Relaxed point defects in LiScTe2 (Fd-3m)

Each is one defect in a periodic cell, named by the atoms that it adds and removes. Nearby atoms may have rearranged, and its site needn't be the most stable one. Unless it was free, the lattice is the bulk crystal's, which may come from another functional.

One interstitial H atom (HLi4Sc4Te8), relaxed in r2SCAN with the lattice free:
17
Lattice="5.9127 0.0005 -5.9866 -5.9131 -5.9131 0 -5.9122 5.9121 0.0001" pbc="T T T"
Te 0.028 -2.973 -5.956
Te -2.97 0.025 -5.955
Sc -2.916 -2.918 -5.916
Li -5.962 -0.052 -5.855
Sc -0.027 -0.029 -5.916
Li -2.892 3.017 -5.856
Te 2.902 0.067 -5.821
Te 0.069 2.899 -5.821
Te -2.775 -2.778 -2.959
Te -0.167 -0.17 -2.959
Sc -3.032 -5.826 -2.887
Sc -5.823 -3.034 -2.887
Te -5.981 -0.072 -2.856
Li -3.13 0.185 -2.923
Li -5.724 2.78 -2.926
Te -2.873 3.037 -2.856
H -4.43 -4.432 -2.706
